Relaxed crystal structures

Ta4W14Si36C (Pm), no spin, relaxed in r2SCAN:
{"group": "Pm", "cell": {"a": 9.691, "b": 9.701, "c": 7.936, "beta": 89.28}, "sites": [["C", "1a", 0.1299, 0, 0.1514], ["W", "1a", 0.986, 0, 0.9733], ["W", "1a", 0.3253, 0, 0.9995], ["W", "1a", 0.6616, 0, -0.0038], ["W", "2c", 0.0024, 0.3326, 0.0005], ["W", "2c", 0.3306, 0.332, 0.0007], ["Ta", "2c", 0.6661, 0.3323, -0.0011], ["W", "2c", 0.1714, 0.1697, 0.5058], ["W", "2c", 0.5003, 0.1657, 0.5011], ["W", "2c", 0.8357, 0.1645, 0.4937], ["W", "1b", 0.1667, 0.5, 0.5005], ["Ta", "1b", 0.5001, 0.5, 0.5005], ["Ta", "1b", 0.8337, 0.5, 0.4993], ["Si", "1a", 0.005, 0, 0.3402], ["Si", "1a", 0.3402, 0, 0.3481], ["Si", "1a", 0.6667, 0, 0.3326], ["Si", "2c", -0.0002, 0.3332, 0.3349], ["Si", "2c", 0.3368, 0.3341, 0.3383], ["Si", "2c", 0.6672, 0.3299, 0.3325], ["Si", "1a", 0.0018, 0, 0.6584], ["Si", "1a", 0.3326, 0, 0.6687], ["Si", "1a", 0.6665, 0, 0.6619], ["Si", "2c", 0.0004, 0.3327, 0.6644], ["Si", "2c", 0.3331, 0.3333, 0.6676], ["Si", "2c", 0.6663, 0.3301, 0.6644], ["Si", "2c", 0.1719, 0.1854, 0.1782], ["Si", "2c", 0.4968, 0.1658, 0.1657], ["Si", "2c", 0.8335, 0.1642, 0.1608], ["Si", "1b", 0.1662, 0.5, 0.1658], ["Si", "1b", 0.4969, 0.5, 0.1652], ["Si", "1b", 0.8357, 0.5, 0.1653], ["Si", "2c", 0.1647, 0.1713, 0.8301], ["Si", "2c", 0.4965, 0.1659, 0.8345], ["Si", "2c", 0.8313, 0.1694, 0.827], ["Si", "1b", 0.166, 0.5, 0.835], ["Si", "1b", 0.4982, 0.5, 0.8348], ["Si", "1b", 0.8358, 0.5, 0.8341]]}

Ta2W7Si18 (P42/mmc), no spin, relaxed in r2SCAN:
{"group": "P4_2/mmc", "cell": {"a": 9.674, "c": 7.872}, "sites": [["Ta", "4j", 0.1681, 0, 0], ["W", "2d", 0, 0.5, 0.5], ["W", "4k", 0.3347, 0.5, 0.5], ["W", "8q", 0.1685, 0.336, 0], ["Si", "4i", 0, 0.5, 0.1652], ["Si", "8o", 0, 0.1701, 0.1654], ["Si", "8p", 0.5, 0.334, 0.3342], ["Si", "16r", 0.1685, 0.3347, 0.3341]]}

W18Si36C (Pm), no spin, relaxed in r2SCAN:
{"group": "Pm", "cell": {"a": 9.657, "b": 9.657, "c": 7.87, "beta": 89.3}, "sites": [["C", "1a", 0.1334, 0, 0.1491], ["W", "1a", 0.9833, 0, 0.974], ["W", "1a", 0.3284, 0, 0.9968], ["W", "1a", 0.6612, 0, 0.9969], ["W", "2c", 0.0002, 0.3339, 0.0009], ["W", "2c", 0.3334, 0.3338, 0.0011], ["W", "2c", 0.6667, 0.3336, -0.0012], ["W", "2c", 0.1716, 0.1708, 0.5053], ["W", "2c", 0.5024, 0.1684, 0.5007], ["W", "2c", 0.8333, 0.1674, 0.4944], ["W", "1b", 0.167, 0.5, 0.5003], ["W", "1b", 0.5013, 0.5, 0.5012], ["W", "1b", 0.8327, 0.5, 0.4998], ["Si", "1a", 0.0044, 0, 0.3372], ["Si", "1a", 0.3408, 0, 0.3476], ["Si", "1a", 0.6668, 0, 0.3332], ["Si", "2c", -0.001, 0.3344, 0.3357], ["Si", "2c", 0.3379, 0.3355, 0.3389], ["Si", "2c", 0.6675, 0.333, 0.3331], ["Si", "1a", 0.001, 0, 0.6572], ["Si", "1a", 0.3334, 0, 0.6678], ["Si", "1a", 0.6665, 0, 0.6623], ["Si", "2c", -0.0011, 0.334, 0.6634], ["Si", "2c", 0.3345, 0.3349, 0.6665], ["Si", "2c", 0.6669, 0.3336, 0.6639], ["Si", "2c", 0.172, 0.1854, 0.1779], ["Si", "2c", 0.4989, 0.1669, 0.1648], ["Si", "2c", 0.8323, 0.1648, 0.1606], ["Si", "1b", 0.1662, 0.5, 0.1654], ["Si", "1b", 0.5007, 0.5, 0.1646], ["Si", "1b", 0.8326, 0.5, 0.1645], ["Si", "2c", 0.1647, 0.171, 0.8307], ["Si", "2c", 0.4986, 0.1668, 0.8349], ["Si", "2c", 0.8299, 0.1704, 0.8282], ["Si", "1b", 0.1662, 0.5, 0.8351], ["Si", "1b", 0.5021, 0.5, 0.8353], ["Si", "1b", 0.8327, 0.5, 0.8345]]}

W18Si36C (P-4m2), no spin, relaxed in r2SCAN:
{"group": "P-4m2", "cell": {"a": 9.666, "c": 7.827}, "sites": [["C", "1a", 0, 0, 0], ["W", "4j", 0.1734, 0, 0.2532], ["W", "2g", 0, 0.5, 0.7499], ["W", "8l", 0.1673, 0.3341, 0.2496], ["W", "4k", 0.3336, 0.5, 0.7489], ["Si", "4j", 0.1897, 0, 0.9167], ["Si", "2g", 0, 0.5, 0.0847], ["Si", "8l", 0.1683, 0.3347, 0.9133], ["Si", "4k", 0.3339, 0.5, 0.0852], ["Si", "4j", 0.1656, 0, 0.5838], ["Si", "2g", 0, 0.5, 0.4154], ["Si", "8l", 0.1659, 0.3331, 0.5842], ["Si", "4k", 0.3347, 0.5, 0.4158]]}
